Relaxed crystal structures

Ti2VMo2 (R-3m), relaxed in PBEsol:
{"group": "R-3m", "cell": {"a": 4.379, "c": 13.522}, "sites": [["Ti", "6c", 0, 0, 0.2069], ["V", "3a", 0, 0, 0], ["Mo", "6c", 0, 0, 0.4038]]}
